Relaxed crystal structures

ZrTiCuAs (P4/nmm), relaxed in r2SCAN:
{"group": "P4/nmm", "origin": 2, "cell": {"a": 3.732, "c": 9.768}, "sites": [["Zr", "2c", 0.25, 0.25, 0.2149], ["Cu", "2a", 0.75, 0.25, 0], ["Ti", "2b", 0.75, 0.25, 0.5], ["As", "2c", 0.25, 0.25, 0.692]]}

Li3Ti3As4 (P-3m1), relaxed in r2SCAN:
{"group": "P-3m1", "cell": {"a": 3.896, "c": 12.082}, "sites": [["Ti", "1a", 0, 0, 0], ["Ti", "2c", 0, 0, 0.2376], ["As", "2d", "1/3", "2/3", 0.1174], ["As", "2d", "1/3", "2/3", 0.6414], ["Li", "2d", "1/3", "2/3", 0.4157], ["Li", "1b", 0, 0, 0.5]]}

Sr2RuCu3As4 (C222), relaxed in r2SCAN:
{"group": "C222", "cell": {"a": 5.779, "b": 11.776, "c": 5.782}, "sites": [["Ru", "2a", 0, 0, 0], ["Cu", "2b", 0, 0.5, 0], ["Cu", "2c", 0.5, 0, 0.5], ["Cu", "2d", 0, 0, 0.5], ["Sr", "4k", 0.25, 0.25, 0.7497], ["As", "8l", 0.2486, 0.1129, 0.2473]]}

Ca5Lu3As6 (R3), relaxed in r2SCAN:
{"group": "R3", "cell": {"a": 12.337, "c": 7.59}, "sites": [["Ca", "3a", 0, 0, 0.144], ["Ca", "3a", 0, 0, 0.6345], ["Ca", "9b", 0.8812, 0.2606, 0.6233], ["Lu", "9b", 0.3785, 0.2559, 0.1273], ["As", "9b", 0.8216, 0.0386, 0.4231], ["As", "9b", 0.1707, 0.4579, 0.5857]]}

Ca3La3Mg2As6 (R3), relaxed in r2SCAN:
{"group": "R3", "cell": {"a": 12.548, "c": 8.262}, "sites": [["Mg", "3a", 0, 0, 0.06], ["Mg", "3a", 0, 0, 0.5407], ["Ca", "9b", 0.8716, 0.2701, 0.6668], ["La", "9b", 0.4076, 0.2708, 0.1596], ["As", "9b", 0.8246, 0.0479, 0.4734], ["As", "9b", 0.1584, 0.4453, 0.6523]]}

NaCaGa4As4 (P-3m1), relaxed in r2SCAN:
{"group": "P-3m1", "cell": {"a": 3.976, "c": 16.728}, "sites": [["Ca", "1a", 0, 0, 0], ["Na", "1b", 0, 0, 0.5], ["As", "2d", "1/3", "2/3", 0.1148], ["As", "2d", "1/3", "2/3", 0.3776], ["Ga", "2d", "1/3", "2/3", 0.8235], ["Ga", "2d", "1/3", "2/3", 0.674]]}

LiTi4CuAs2 (I4/mcm), relaxed in r2SCAN:
{"group": "I4/mcm", "cell": {"a": 9.996, "c": 4.87}, "sites": [["Cu", "4a", 0, 0, 0.25], ["Li", "4b", 0, 0.5, 0.25], ["As", "8h", 0.1576, 0.6576, 0], ["Ti", "16k", 0.081, 0.2161, 0]]}

K2LiTi3As4 (C222), relaxed in r2SCAN:
{"group": "C222", "cell": {"a": 6.07, "b": 13.711, "c": 6.067}, "sites": [["Li", "2a", 0, 0, 0], ["Ti", "2b", 0, 0.5, 0], ["Ti", "2c", 0.5, 0, 0.5], ["Ti", "2d", 0, 0, 0.5], ["K", "4k", 0.25, 0.25, 0.7567], ["As", "8l", 0.2532, 0.1, 0.2533]]}

Ca5La3As6 (R3), relaxed in r2SCAN:
{"group": "R3", "cell": {"a": 12.881, "c": 7.842}, "sites": [["Ca", "3a", 0, 0, 0.144], ["Ca", "3a", 0, 0, 0.6324], ["Ca", "9b", 0.8778, 0.2558, 0.6296], ["La", "9b", 0.379, 0.2548, 0.131], ["As", "9b", 0.8318, 0.0396, 0.4269], ["As", "9b", 0.1665, 0.4586, 0.5916]]}
